Relaxed point defects in MgBeTe2 (I-42d)

Each is one defect in a periodic cell, named by the atoms that it adds and removes. Nearby atoms may have rearranged, and its site needn't be the most stable one. Unless it was free, the lattice is the bulk crystal's, which may come from another functional.

One Te vacancy (Be12Mg12Te23, charge +2), relaxed in r2SCAN+rVV10:
47
Lattice="3.0653 -9.1959 -5.8393 3.0653 9.1959 -5.8393 9.1959 -3.0653 5.8393" pbc="T T T"
Mg 6.149 -3.102 -8.826
Be 9.477 -0.399 -8.376
Mg 5.794 3.387 -8.412
Te 4.562 -4.857 -7.31
Te 7.627 -1.327 -7.269
Te 4.614 1.217 -7.308
Be 6.432 -5.743 -6.203
Mg 3.079 -3.001 -5.852
Mg 9.218 -3.114 -5.777
Be 6.153 0.015 -5.8
Be 12.258 -0.005 -5.809
Mg 9.202 3.057 -5.789
Be 6.134 6.106 -5.821
Te 4.873 -1.513 -4.383
Te 11.003 -1.523 -4.372
Te 7.423 1.523 -4.373
Te 4.884 4.561 -4.413
Te 7.366 -4.65 -4.33
Te 13.479 -4.642 -4.33
Mg 3.064 0.031 -2.969
Be 6.175 3.064 -2.951
Mg 9.239 -6.174 -2.945
Be 12.222 -3.062 -2.922
Be 6.129 -3.018 -2.941
Mg 9.214 0.005 -2.9
Te 10.726 -10.419 -1.465
Te 10.697 -4.329 -1.476
Te 1.6 -1.804 -1.488
Te 7.655 -1.791 -1.471
Te 4.615 1.801 -1.498
Te 10.76 1.811 -1.462
Te 7.673 4.336 -1.468
Te 7.668 -7.916 -1.44
Te 4.667 -4.303 -1.43
Mg 11.909 5.811 -0.342
Be 9.169 -3.069 -0.022
Mg 6.16 0.022 -0.013
Mg 12.236 -0.034 0
Be 9.192 3.04 -0.019
Te 10.444 -7.603 1.406
Te 10.446 -1.552 1.435
Te 4.288 -1.464 1.421
Te 7.947 1.51 1.44
Te 7.915 -4.567 1.47
Be 9.183 -6.102 2.902
Mg 6.093 -3.032 2.883
Be 9.211 -0.03 2.867

One Te vacancy (Be12Mg12Te23, charge -2), relaxed in r2SCAN+rVV10:
47
Lattice="3.0653 -9.1959 -5.8393 3.0653 9.1959 -5.8393 9.1959 -3.0653 5.8393" pbc="T T T"
Be 8.762 -0.202 -8.96
Mg 6.103 -2.973 -8.88
Te 4.796 1.323 -7.5
Te 4.55 -4.695 -7.425
Te 7.625 -1.422 -7.161
Mg 3.158 2.977 -5.983
Be 6.068 -0.013 -5.874
Mg 9.168 3.034 -5.873
Be 5.715 -5.957 -5.67
Mg 9.232 -3.133 -5.732
Mg 3.887 -9.095 -5.063
Te 13.566 -4.491 -4.519
Te 4.788 -1.495 -4.351
Te 11.002 -1.492 -4.384
Te 4.823 4.561 -4.409
Te 7.343 -4.577 -4.34
Te 7.328 1.532 -4.349
Mg 3.95 -6.328 -3.768
Be 12.343 -3.034 -2.956
Mg 9.104 -6.143 -2.869
Be 6.097 -3.047 -2.883
Mg 3.003 0.025 -2.861
Mg 9.16 -0.001 -2.926
Be 6.008 3.043 -2.856
Te 7.492 -8.02 -1.59
Te 4.559 -4.449 -1.579
Te 10.708 -4.271 -1.501
Te 10.731 1.78 -1.465
Te 7.643 4.309 -1.465
Te 1.518 -1.769 -1.372
Te 7.598 -1.746 -1.409
Te 10.881 -10.489 -1.322
Te 4.386 1.871 -1.306
Be 9.215 -9.155 -0.065
Be 3.089 -3.157 -0.066
Mg 12.187 -6.101 -0.002
Be 9.179 -3.04 0.005
Be 9.2 3.07 0.009
Mg 5.991 0.04 0.051
Te 10.476 -1.49 1.429
Te 10.51 -7.708 1.481
Te 7.921 -4.613 1.454
Te 4.3 -1.639 1.488
Te 7.865 1.554 1.464
Be 9.237 -6.141 2.914
Be 9.151 0.026 2.937
Mg 6.216 -3.023 3.025

One Te vacancy (Be12Mg12Te23, charge -1, atomic moments summing to 0.4 μB), relaxed in r2SCAN+rVV10:
47
Lattice="3.0653 -9.1959 -5.8393 3.0653 9.1959 -5.8393 9.1959 -3.0653 5.8393" pbc="T T T"
Be 8.962 -0.147 -8.858
Mg 6.077 -3.048 -8.823
Te 4.776 1.354 -7.495
Te 4.524 -4.775 -7.347
Te 7.612 -1.363 -7.233
Mg 3.141 2.998 -5.957
Be 6.073 0.022 -5.885
Mg 9.161 3.037 -5.87
Be 6.128 6.052 -5.891
Mg 9.181 -3.118 -5.779
Be 5.812 -6.044 -5.713
Mg 3.777 -8.972 -5.199
Te 13.612 -4.495 -4.471
Te 4.798 -1.488 -4.383
Te 10.989 -1.511 -4.4
Te 4.826 4.561 -4.386
Te 7.302 -4.61 -4.35
Te 7.336 1.533 -4.349
Mg 3.691 -6.33 -3.596
Be 12.342 -3.028 -2.961
Mg 9.133 -6.138 -2.903
Be 6.078 -3.042 -2.903
Mg 3.011 0.012 -2.883
Mg 9.171 -0.002 -2.93
Be 6.034 3.047 -2.857
Mg 9.266 6.145 -2.833
Te 7.54 -8.004 -1.572
Te 4.549 -4.429 -1.573
Te 10.712 -4.275 -1.521
Te 10.733 1.784 -1.466
Te 7.606 -1.763 -1.437
Te 1.515 -1.75 -1.358
Te 7.642 4.315 -1.45
Te 10.869 -10.532 -1.329
Te 4.414 1.842 -1.318
Be 9.223 -9.195 -0.057
Mg 12.177 -6.08 -0.01
Be 9.18 -3.047 -0.013
Mg 6.051 0.038 0.038
Be 9.234 3.09 0.009
Te 7.927 -4.622 1.438
Te 10.469 -1.503 1.427
Te 10.514 -7.707 1.476
Te 4.309 -1.606 1.467
Te 7.907 1.559 1.467
Be 9.228 -6.127 2.941
Be 9.148 -0.012 2.94

One Be vacancy (Be11Mg12Te24, charge -2), relaxed in r2SCAN+rVV10:
47
Lattice="3.0653 -9.1959 -5.8393 3.0653 9.1959 -5.8393 9.1959 -3.0653 5.8393" pbc="T T T"
Mg 6.131 -0.006 -11.651
Be 9.214 -0.074 -8.79
Mg 6.197 -3.001 -8.732
Mg 6.058 2.987 -8.706
Te 4.6 -4.835 -7.312
Te 7.685 -1.209 -7.345
Te 4.55 1.226 -7.299
Be 6.122 -6.131 -5.852
Mg 9.116 -2.995 -5.917
Mg 3.108 3.03 -5.903
Mg 3.105 -3.031 -5.766
Be 12.236 0.013 -5.844
Be 6.141 6.09 -5.847
Mg 9.153 2.988 -5.745
Te 4.868 -7.66 -4.385
Te 7.398 -4.602 -4.39
Te 13.512 -4.581 -4.358
Te 4.9 -1.577 -4.365
Te 10.93 -1.509 -4.419
Te 7.349 1.538 -4.354
Te 4.858 4.595 -4.378
Mg 3.135 -0.066 -2.97
Mg 9.142 0.066 -2.957
Mg 9.195 -6.116 -2.926
Be 6.046 -3.106 -2.916
Be 12.229 -2.97 -2.927
Be 6.205 3.079 -2.923
Be 12.265 3.06 -2.91
Mg 9.197 6.125 -2.919
Te 10.734 -10.458 -1.456
Te 7.667 -7.919 -1.484
Te 10.732 -4.338 -1.46
Te 7.68 -1.829 -1.484
Te 4.594 1.812 -1.477
Te 4.593 -4.416 -1.431
Te 1.539 -1.793 -1.448
Te 10.73 1.804 -1.441
Te 7.664 4.375 -1.413
Mg 6.159 0.004 -0.075
Be 9.207 -3.066 -0.002
Be 9.209 3.089 0.006
Te 4.391 -1.541 1.397
Te 7.931 1.528 1.448
Te 10.463 -7.666 1.458
Te 7.933 -4.604 1.461
Te 10.488 -1.538 1.468
Be 9.217 -0.001 2.915

One Be vacancy (Be11Mg12Te24, charge -1, atomic moments summing to 0.6 μB), relaxed in r2SCAN+rVV10:
47
Lattice="3.0653 -9.1959 -5.8393 3.0653 9.1959 -5.8393 9.1959 -3.0653 5.8393" pbc="T T T"
Mg 6.133 -0.002 -11.671
Mg 6.143 -3.032 -8.763
Mg 6.131 3.016 -8.742
Te 7.648 -1.188 -7.395
Te 4.582 1.204 -7.365
Te 4.59 -4.838 -7.31
Be 6.134 -6.115 -5.867
Mg 9.112 -2.979 -5.873
Mg 3.098 -3.041 -5.763
Mg 3.113 3.007 -5.842
Be 6.14 6.098 -5.841
Mg 9.164 3.002 -5.743
Te 4.884 -7.651 -4.414
Te 7.389 -4.583 -4.392
Te 13.507 -4.593 -4.389
Te 4.894 -1.547 -4.388
Te 10.946 -1.492 -4.389
Te 7.347 1.536 -4.372
Te 4.871 4.59 -4.37
Be 6.154 -9.22 -2.964
Mg 9.19 -6.122 -2.936
Be 6.068 -3.078 -2.911
Be 12.219 -3.052 -2.944
Mg 3.123 -0.068 -2.947
Mg 9.136 0.075 -2.934
Be 6.19 3.069 -2.906
Be 12.266 3.051 -2.895
Te 10.733 -10.455 -1.46
Te 7.664 -7.914 -1.47
Te 10.723 -4.351 -1.457
Te 7.676 -1.82 -1.472
Te 4.596 1.811 -1.475
Te 4.606 -4.387 -1.432
Te 1.538 -1.805 -1.442
Te 10.745 1.783 -1.425
Te 7.652 4.381 -1.418
Mg 6.147 0.004 -0.053
Be 9.186 -9.187 -0.002
Be 9.204 -3.071 0.003
Be 9.194 3.073 0.001
Te 4.374 -1.546 1.423
Te 7.927 1.526 1.448
Te 10.461 -7.676 1.475
Te 7.942 -4.611 1.466
Te 10.486 -1.552 1.476
Mg 6.142 -3.073 2.922
Be 9.213 0 2.913

One interstitial Te atom (Be12Mg12Te25, charge -2), relaxed in r2SCAN+rVV10:
49
Lattice="3.0653 -9.1959 -5.8393 3.0653 9.1959 -5.8393 9.1959 -3.0653 5.8393" pbc="T T T"
Mg 6.158 0.072 -11.553
Mg 6.15 -3.138 -8.597
Be 9.247 -0.064 -8.649
Mg 6.076 3.181 -8.621
Te 4.63 1.244 -7.285
Te 7.811 -1.453 -7.177
Te 4.776 -5.044 -7.128
Be 6.238 -0.035 -5.909
Be 12.266 -0.09 -5.806
Be 5.996 6.34 -5.757
Mg 9.081 -3.593 -5.66
Te 8.322 -6.401 -5.518
Mg 3.263 2.892 -5.521
Be 6.084 -5.823 -5.136
Te 7.674 1.6 -4.708
Te 4.795 -1.61 -4.646
Te 10.958 -1.683 -4.436
Te 13.624 -4.641 -4.305
Te 4.931 4.747 -4.337
Te 4.811 -7.645 -4.099
Te 7.099 -4.198 -3.621
Mg 2.879 -0.255 -3.303
Be 6.376 3.049 -3.219
Mg 9.253 -6.163 -2.999
Mg 9.274 0.049 -3.02
Be 12.282 -3.086 -2.921
Be 12.22 3.046 -2.924
Be 5.8 -2.573 -2.668
Te 4.654 1.538 -2.587
Te 7.887 4.274 -1.579
Te 7.798 -7.989 -1.478
Te 10.703 -4.323 -1.495
Te 1.428 -1.702 -1.474
Te 10.769 -10.507 -1.43
Te 7.62 -1.513 -1.4
Te 10.888 1.658 -1.405
Te 4.405 -4.077 -1.349
Mg 6.261 -5.956 -0.408
Mg 12.234 -6.276 -0.197
Mg 6.03 0.326 -0.204
Be 9.092 -3.027 -0.107
Be 9.345 2.962 0.017
Te 10.457 -7.669 1.446
Te 7.905 -4.604 1.362
Te 10.354 -1.595 1.379
Te 4.367 -1.364 1.391
Te 8.219 1.462 1.619
Mg 6.154 -3 2.806
Be 9.363 -0.09 3.023

One interstitial Te atom (Be12Mg12Te25, charge -1, atomic moments summing to 0.6 μB), loosely relaxed in r2SCAN+rVV10:
49
Lattice="3.0653 -9.1959 -5.8393 3.0653 9.1959 -5.8393 9.1959 -3.0653 5.8393" pbc="T T T"
Mg 6.134 0.061 -11.588
Mg 6.145 -3.133 -8.655
Be 9.206 -0.046 -8.654
Mg 6.061 3.171 -8.614
Te 4.587 1.241 -7.295
Te 7.751 -1.425 -7.211
Te 4.711 -4.967 -7.15
Be 6.195 -0.03 -5.91
Be 12.256 -0.067 -5.831
Mg 3.12 3.047 -5.804
Te 8.128 -6.42 -5.701
Mg 9.068 -3.503 -5.747
Be 6.001 6.224 -5.723
Be 5.933 -5.821 -5.19
Te 7.7 1.595 -4.774
Te 10.941 -1.665 -4.463
Te 4.77 -1.553 -4.544
Te 13.606 -4.627 -4.334
Te 4.882 4.589 -4.321
Te 4.757 -7.656 -4.12
Te 7.118 -4.212 -3.746
Be 6.463 3.03 -3.219
Mg 9.192 -6.122 -3.08
Mg 2.927 -0.129 -3.073
Mg 9.199 -0.004 -3.034
Be 12.258 -3.083 -2.947
Be 5.867 -2.6 -2.623
Te 5.146 1.207 -2.354
Te 7.862 4.313 -1.583
Te 10.769 -10.483 -1.451
Te 7.794 -7.972 -1.534
Te 10.709 -4.344 -1.515
Te 10.781 1.728 -1.502
Te 1.445 -1.753 -1.425
Te 4.452 -4.121 -1.345
Te 7.688 -1.603 -1.307
Mg 6.324 -5.948 -0.377
Mg 12.209 -6.217 -0.123
Be 9.221 -3.041 -0.052
Be 9.318 3.03 -0.017
Mg 6.185 0.209 0.136
Te 7.963 -4.576 1.385
Te 10.475 -1.524 1.436
Te 4.31 -1.435 1.447
Te 10.442 -7.676 1.455
Te 8.193 1.539 1.599
Mg 6.177 -3 2.816
Be 9.17 -6.126 2.894
Be 9.332 -0.046 3.013

One interstitial Mg atom (Be12Mg13Te24, charge +1, atomic moments summing to 0.3 μB), loosely relaxed in r2SCAN+rVV10:
49
Lattice="3.0653 -9.1959 -5.8393 3.0653 9.1959 -5.8393 9.1959 -3.0653 5.8393" pbc="T T T"
Mg 6.261 -3.027 -8.66
Te 4.696 1.206 -7.366
Te 4.555 -4.859 -7.228
Te 7.75 -1.244 -7.241
Mg 3.215 2.998 -5.976
Be 6.15 -6.165 -5.821
Mg 9.224 -3.076 -5.778
Mg 3.037 -3.026 -5.782
Be 6.173 -0.009 -5.822
Be 12.248 0.011 -5.817
Mg 3.094 9.165 -5.818
Te 4.885 -7.683 -4.379
Te 7.382 -4.596 -4.378
Te 13.521 -4.62 -4.364
Te 4.873 -1.508 -4.378
Te 11.015 -1.53 -4.352
Te 7.414 1.542 -4.386
Te 4.904 4.587 -4.406
Mg 3.105 -6.112 -2.962
Mg 9.165 -0.028 -2.96
Be 6.143 3.048 -2.952
Be 6.171 -9.185 -2.916
Mg 9.159 -6.061 -2.852
Be 6.113 -3.062 -2.925
Be 12.262 -3.062 -2.918
Mg 3.078 0.012 -2.908
Te 4.597 -4.325 -1.469
Te 1.537 -1.796 -1.471
Te 7.659 -1.801 -1.473
Te 4.605 1.823 -1.471
Te 10.711 1.786 -1.512
Te 7.633 4.366 -1.499
Te 10.688 -10.52 -1.4
Te 7.685 -7.921 -1.448
Te 10.745 -4.296 -1.442
Mg 6.079 -0.044 -0.06
Be 9.103 3.129 -0.093
Mg 6.13 -6.115 -0.011
Be 3.086 -3.056 -0.02
Be 9.17 -3.058 -0.025
Te 7.935 -4.583 1.447
Te 10.469 -1.504 1.444
Te 10.452 -7.66 1.473
Te 4.334 -1.525 1.456
Te 7.825 1.536 1.466
Mg 10.624 1.515 1.463
Be 9.208 -6.099 2.889
Mg 6.127 -3.064 2.878
Be 9.086 -0.087 3.02

Te in place of one Be atom (Be11Mg12Te25, charge +2), loosely relaxed in r2SCAN+rVV10:
48
Lattice="3.0653 -9.1959 -5.8393 3.0653 9.1959 -5.8393 9.1959 -3.0653 5.8393" pbc="T T T"
Mg 6.021 -3.179 -8.908
Te 7.867 -1.496 -7.629
Te 4.399 1.515 -7.626
Te 4.599 -4.871 -7.291
Be 6.138 -6.12 -5.845
Mg 9.187 -3.142 -5.794
Mg 15.291 -3.066 -5.848
Te 6.108 -0.019 -5.843
Be 6.127 6.133 -5.831
Te 10.92 -1.5 -4.453
Te 4.892 -7.688 -4.439
Te 7.37 -4.601 -4.356
Te 13.487 -4.579 -4.397
Te 4.907 4.56 -4.398
Te 4.601 -1.773 -4.063
Te 7.636 1.728 -4.086
Be 6.249 -9.145 -3.054
Mg 3.173 -6.023 -3.101
Be 12.13 -3.1 -3.045
Mg 9.212 -6.127 -2.934
Be 12.263 3.063 -2.899
Be 6.177 -3.175 -2.794
Mg 9.292 -0.097 -2.756
Mg 2.95 0.088 -2.756
Be 6.095 3.158 -2.811
Te 10.727 -10.448 -1.46
Te 7.664 -7.935 -1.496
Te 10.725 -4.303 -1.47
Te 4.578 -4.392 -1.396
Te 1.504 -1.826 -1.405
Te 7.66 -1.836 -1.414
Te 4.622 1.825 -1.43
Te 10.741 1.819 -1.417
Te 7.699 4.357 -1.428
Mg 12.169 -6.187 -0.086
Be 9.183 -9.196 -0.044
Mg 6.255 -6.093 -0.025
Be 9.215 -3.073 0.026
Mg 6.171 0.022 -0.002
Be 9.184 3.048 0.013
Mg 12.223 0.043 0.064
Te 10.405 -7.656 1.435
Te 4.391 -1.557 1.409
Te 7.973 -4.585 1.492
Te 10.466 -1.531 1.471
Te 7.943 1.532 1.473
Mg 6.162 -3.057 2.924
Be 9.191 -0.002 2.924

Te in place of one Be atom (Be11Mg12Te25, charge +3, atomic moments summing to 0.6 μB), loosely relaxed in r2SCAN+rVV10:
48
Lattice="3.0653 -9.1959 -5.8393 3.0653 9.1959 -5.8393 9.1959 -3.0653 5.8393" pbc="T T T"
Mg 5.995 -3.186 -8.911
Te 7.864 -1.464 -7.627
Te 4.429 1.469 -7.621
Te 4.598 -4.868 -7.28
Be 6.145 -6.098 -5.839
Mg 9.224 -3.162 -5.797
Te 6.109 -0.028 -5.835
Be 6.109 6.125 -5.831
Te 4.892 -7.679 -4.46
Te 7.387 -4.584 -4.357
Te 13.502 -4.591 -4.433
Te 10.964 -1.517 -4.428
Te 4.882 4.56 -4.403
Te 7.612 1.731 -4.09
Te 4.608 -1.747 -4.043
Mg 3.2 -6.027 -3.11
Be 6.239 -9.085 -3.044
Be 12.151 -3.165 -3.042
Mg 9.217 -6.122 -2.93
Be 6.211 -3.161 -2.794
Mg 9.285 -0.125 -2.755
Be 6.05 3.152 -2.816
Mg 2.934 0.136 -2.736
Te 10.734 -10.442 -1.469
Te 7.673 -7.93 -1.48
Te 10.73 -4.309 -1.454
Te 10.732 1.821 -1.452
Te 7.717 4.327 -1.469
Te 4.569 -4.364 -1.419
Te 1.512 -1.845 -1.435
Te 7.642 -1.822 -1.379
Te 4.625 1.828 -1.402
Mg 12.158 -6.205 -0.076
Mg 6.26 -6.07 -0.053
Be 9.199 -9.206 -0.046
Be 9.219 -3.068 0.028
Be 9.184 3.03 0.001
Mg 6.147 0.025 0.054
Mg 12.196 0.042 0.053
Te 10.403 -7.685 1.458
Te 7.973 -4.586 1.478
Te 4.332 -1.575 1.457
Te 10.459 -1.522 1.471
Te 7.942 1.541 1.476
Be 9.192 -6.134 2.915
Mg 6.181 -3.052 2.916
Be 9.192 0.014 2.924
Mg 9.171 -3.061 5.802

Te in place of one Be atom (Be11Mg12Te25, charge +1, atomic moments summing to 0.6 μB), loosely relaxed in r2SCAN+rVV10:
48
Lattice="3.0653 -9.1959 -5.8393 3.0653 9.1959 -5.8393 9.1959 -3.0653 5.8393" pbc="T T T"
Mg 6.105 -3.095 -8.854
Te 4.359 1.583 -7.759
Te 7.689 -1.286 -7.487
Te 4.645 -4.886 -7.338
Be 6.176 -6.142 -5.877
Mg 9.071 -3.032 -5.882
Mg 15.294 -3.071 -5.828
Mg 3.061 3.102 -5.824
Be 6.135 6.098 -5.804
Te 5.652 0.337 -5.502
Te 4.914 -7.681 -4.466
Te 10.893 -1.512 -4.521
Te 7.41 -4.628 -4.377
Te 13.493 -4.598 -4.395
Te 4.909 4.543 -4.365
Te 4.581 -1.935 -4.052
Te 7.716 1.718 -4.055
Mg 3.195 -6.009 -3.136
Be 12.122 -3.074 -3.1
Be 6.183 -9.176 -3.004
Mg 9.257 -6.133 -2.968
Be 12.277 3.055 -2.9
Be 6.186 -3.261 -2.779
Mg 9.317 -0.135 -2.762
Mg 3.006 -0.006 -2.784
Be 6.184 3.152 -2.805
Te 10.757 -10.455 -1.476
Te 7.7 -7.933 -1.535
Te 10.745 -4.295 -1.493
Te 4.659 1.79 -1.465
Te 4.601 -4.458 -1.35
Te 7.66 -1.866 -1.417
Te 1.499 -1.847 -1.372
Te 10.736 1.826 -1.427
Te 7.667 4.412 -1.368
Be 9.192 -9.197 -0.064
Mg 12.193 -6.21 -0.149
Mg 6.297 -6.149 -0.006
Be 9.231 -3.083 0.024
Mg 6.155 -0.017 0.011
Be 9.184 3.068 0
Te 10.418 -7.638 1.394
Te 4.362 -1.565 1.444
Te 7.969 1.503 1.442
Te 7.983 -4.583 1.501
Te 10.522 -1.563 1.457
Mg 6.151 -3.067 2.938
Be 9.236 -0.024 2.895

Mg in place of one Te atom (Be12Mg13Te23, charge +4), relaxed in r2SCAN+rVV10:
48
Lattice="3.0653 -9.1959 -5.8393 3.0653 9.1959 -5.8393 9.1959 -3.0653 5.8393" pbc="T T T"
Mg 6.079 -3.075 -8.85
Mg 5.711 3.426 -8.423
Be 9.407 -0.442 -8.303
Te 4.463 -4.834 -7.362
Te 4.615 1.242 -7.3
Te 7.57 -1.367 -7.221
Be 6.331 -5.732 -6.324
Be 6.003 6.138 -5.867
Mg 9.177 -3.132 -5.759
Be 6.108 0.017 -5.786
Be 12.224 -0.029 -5.802
Mg 3.079 -3.065 -5.745
Mg 9.072 3.121 -5.735
Mg 7.703 -7.677 -4.408
Te 10.963 -1.535 -4.385
Te 4.829 4.588 -4.406
Te 7.277 -4.784 -4.337
Te 13.36 -4.664 -4.316
Te 4.863 -1.528 -4.348
Te 7.36 1.51 -4.339
Mg 2.919 -0.036 -3.04
Be 6.145 3.106 -2.972
Be 6.042 -3.073 -2.918
Be 12.235 -3.01 -2.91
Mg 9.224 0.029 -2.938
Be 12.117 3.098 -2.911
Mg 9.382 -5.976 -2.683
Te 7.778 -1.964 -1.624
Te 10.642 -10.411 -1.462
Te 7.572 -7.854 -1.452
Te 1.475 -1.792 -1.493
Te 4.526 1.729 -1.524
Te 7.594 4.369 -1.491
Te 4.572 -4.262 -1.405
Te 10.656 1.817 -1.413
Te 10.83 -4.243 -1.314
Mg 6.3 -0.192 -0.315
Mg 11.79 5.807 -0.314
Be 9.17 -3.08 0.049
Mg 12.193 -0.023 -0.007
Be 9.061 3.067 -0.031
Te 10.322 -7.58 1.412
Te 4.211 -1.367 1.375
Te 7.695 1.514 1.414
Te 7.838 -4.541 1.477
Te 10.358 -1.478 1.452
Mg 6.036 -2.999 2.886
Be 9.068 -0.02 2.874

Mg in place of one Te atom (Be12Mg13Te23, charge -2), loosely relaxed in r2SCAN+rVV10:
48
Lattice="3.0653 -9.1959 -5.8393 3.0653 9.1959 -5.8393 9.1959 -3.0653 5.8393" pbc="T T T"
Mg 6.087 0.304 -11.354
Mg 6.14 -3.009 -8.854
Mg 6.775 2.075 -8.847
Be 8.857 0.458 -8.133
Te 4.619 -4.802 -7.39
Te 4.607 1.162 -7.274
Te 7.615 -1.373 -7.131
Be 6.256 -6.078 -6.057
Mg 3.034 -3.166 -5.773
Mg 9.261 -3.108 -5.758
Be 6.049 -0.092 -5.75
Mg 5.65 -8.026 -4.742
Te 7.472 1.507 -4.476
Te 4.873 4.623 -4.489
Te 7.404 -4.604 -4.404
Te 13.45 -4.633 -4.444
Te 4.764 -1.555 -4.285
Te 11.064 -1.568 -4.33
Be 6.246 3.112 -3.113
Mg 9.114 -6.184 -2.926
Be 12.251 -3.174 -2.876
Be 6.08 -3.132 -2.923
Mg 9.193 -0.043 -2.95
Mg 2.985 0.067 -2.85
Te 4.72 1.918 -1.679
Te 4.513 -4.442 -1.584
Te 7.688 4.411 -1.575
Te 10.742 -10.445 -1.536
Te 7.62 -1.819 -1.474
Te 10.698 1.786 -1.503
Te 10.689 -4.418 -1.433
Te 1.396 -1.699 -1.43
Te 7.828 -7.983 -1.259
Be 3.019 -3.039 -0.162
Mg 6.142 -6.106 -0.135
Mg 6.031 0.03 -0.097
Mg 12.288 -0.014 -0.09
Be 9.139 3.074 -0.077
Be 9.167 -3.086 -0.017
Be 9.394 -9.212 0.139
Te 7.885 -4.589 1.437
Te 10.446 -1.499 1.399
Te 4.133 -1.382 1.368
Te 7.846 1.542 1.378
Te 10.63 -7.783 1.667
Mg 6.079 -2.908 2.79
Be 9.229 -6.149 2.878
Be 9.182 0.051 2.864

Mg in place of one Te atom (Be12Mg13Te23, charge -4), loosely relaxed in r2SCAN+rVV10:
48
Lattice="3.0653 -9.1959 -5.8393 3.0653 9.1959 -5.8393 9.1959 -3.0653 5.8393" pbc="T T T"
Mg 6.94 -0.02 -10.825
Mg 6.16 -3.094 -8.815
Te 4.452 -4.772 -7.425
Te 4.777 1.222 -7.384
Te 7.758 -1.39 -7.284
Be 3.823 -6.945 -6.018
Mg 3.167 2.924 -5.877
Mg 9.293 -3.138 -5.79
Be 6.18 -0.146 -5.842
Mg 3.147 -3.039 -5.705
Mg 5.991 -7.14 -4.847
Te 13.579 -4.619 -4.491
Te 7.543 1.484 -4.47
Te 11.107 -1.557 -4.387
Te 4.921 4.514 -4.436
Te 7.483 -4.559 -4.34
Te 4.851 -1.445 -4.268
Mg 3.384 -6.539 -3.532
Be 5.89 -9.241 -3.267
Be 6.158 -3.057 -2.967
Be 6.267 3.001 -3.022
Be 12.385 -3.132 -2.937
Mg 9.24 -0.083 -2.944
Be 12.296 3.023 -2.886
Mg 9.181 -6.083 -2.825
Mg 2.184 0.821 -1.799
Te 4.613 -4.505 -1.643
Te 4.758 1.826 -1.57
Te 7.77 4.357 -1.554
Te 10.814 -10.337 -1.453
Te 7.689 -8.022 -1.504
Te 10.815 -4.313 -1.401
Te 1.558 -1.906 -1.431
Te 7.681 -1.815 -1.421
Te 10.748 1.709 -1.44
Mg 6.223 -6.153 -0.129
Be 3.146 -3.218 -0.143
Mg 6.014 -0.037 -0.081
Be 9.264 -9.095 0.014
Be 9.25 -3.047 0.026
Be 9.199 3.055 -0.035
Te 7.753 1.625 1.329
Te 7.98 -4.625 1.448
Te 4.377 -1.694 1.402
Te 10.51 -7.665 1.55
Te 10.426 -1.451 1.477
Be 9.048 0.192 2.758
Mg 6.292 -3.001 2.926

Mg in place of one Te atom (Be12Mg13Te23, charge -1, atomic moments summing to 0.3 μB), relaxed in r2SCAN+rVV10:
48
Lattice="3.0653 -9.1959 -5.8393 3.0653 9.1959 -5.8393 9.1959 -3.0653 5.8393" pbc="T T T"
Mg 6.151 -2.987 -8.862
Mg 6.806 2.276 -8.753
Be 8.825 0.48 -8.082
Te 4.581 -4.776 -7.432
Te 4.635 1.177 -7.305
Te 7.622 -1.373 -7.12
Be 6.146 -6.048 -6.106
Mg 3.116 3.058 -5.934
Be 6.044 -0.092 -5.755
Mg 3.075 -8.954 -5.744
Mg 9.226 -3.154 -5.744
Be 12.414 -0.026 -5.709
Mg 5.615 -8.071 -4.711
Te 13.51 -4.575 -4.464
Te 4.877 4.628 -4.461
Te 7.339 -4.686 -4.395
Te 7.427 1.504 -4.428
Te 4.769 -1.577 -4.309
Te 11.035 -1.584 -4.341
Be 6.202 3.107 -3.048
Mg 9.146 -6.184 -2.914
Be 12.27 -3.151 -2.895
Be 6.074 -3.138 -2.925
Mg 2.979 0.031 -2.904
Mg 9.199 -0.036 -2.944
Te 10.718 -10.411 -1.557
Te 4.649 1.873 -1.623
Te 7.683 4.396 -1.554
Te 4.539 -4.416 -1.521
Te 10.709 -4.407 -1.451
Te 1.433 -1.754 -1.462
Te 7.635 -1.841 -1.499
Te 10.717 1.785 -1.502
Te 7.797 -7.943 -1.245
Be 3.036 -3.027 -0.114
Mg 6.084 0.004 -0.108
Be 9.186 3.094 -0.08
Mg 6.139 -6.088 -0.029
Be 9.182 -3.089 -0.028
Mg 12.208 -6.231 0.06
Te 10.455 -1.496 1.381
Te 4.158 -1.355 1.381
Te 7.868 1.563 1.356
Te 7.926 -4.585 1.467
Te 10.652 -7.841 1.651
Mg 6.077 -2.931 2.807
Be 9.174 0.054 2.823
Be 9.245 -6.197 2.872

Mg in place of one Te atom (Be12Mg13Te23, charge -3, atomic moments summing to 0.3 μB), loosely relaxed in r2SCAN+rVV10:
48
Lattice="3.0653 -9.1959 -5.8393 3.0653 9.1959 -5.8393 9.1959 -3.0653 5.8393" pbc="T T T"
Mg 7.027 0.005 -10.818
Mg 6.157 -3.147 -8.779
Te 4.438 -4.799 -7.38
Te 4.773 1.257 -7.398
Te 7.751 -1.374 -7.324
Be 3.782 -6.934 -6.068
Be 6.169 -0.128 -5.862
Mg 3.179 2.94 -5.864
Mg 9.243 -3.162 -5.817
Mg 3.123 -3.017 -5.715
Mg 5.974 -7.142 -4.905
Te 13.656 -4.588 -4.454
Te 7.522 1.475 -4.451
Te 7.419 -4.61 -4.36
Te 11.068 -1.576 -4.407
Te 4.94 4.51 -4.403
Te 4.851 -1.442 -4.289
Mg 3.301 -6.442 -3.545
Be 6.051 -9.227 -3.189
Be 6.134 -3.066 -2.981
Be 6.256 2.987 -2.972
Mg 9.195 -6.066 -2.857
Be 12.394 -3.109 -2.941
Mg 9.248 -0.071 -2.935
Be 12.285 3.034 -2.866
Mg 2.173 0.795 -1.853
Te 7.645 -7.997 -1.557
Te 4.59 -4.498 -1.648
Te 7.7 -1.845 -1.463
Te 4.737 1.78 -1.527
Te 7.774 4.336 -1.519
Te 10.797 -10.331 -1.436
Te 10.817 -4.308 -1.429
Te 1.561 -1.901 -1.383
Te 10.763 1.715 -1.429
Mg 6.183 -6.144 -0.113
Be 3.163 -3.211 -0.106
Mg 6.091 -0.063 -0.096
Be 9.197 -9.112 -0.015
Be 9.253 -3.059 0.01
Be 9.255 3.073 -0.014
Te 7.795 1.633 1.337
Te 7.981 -4.633 1.443
Te 4.445 -1.696 1.425
Te 10.446 -7.647 1.501
Te 10.421 -1.454 1.461
Be 9.055 0.177 2.769
Mg 6.308 -3.046 2.962
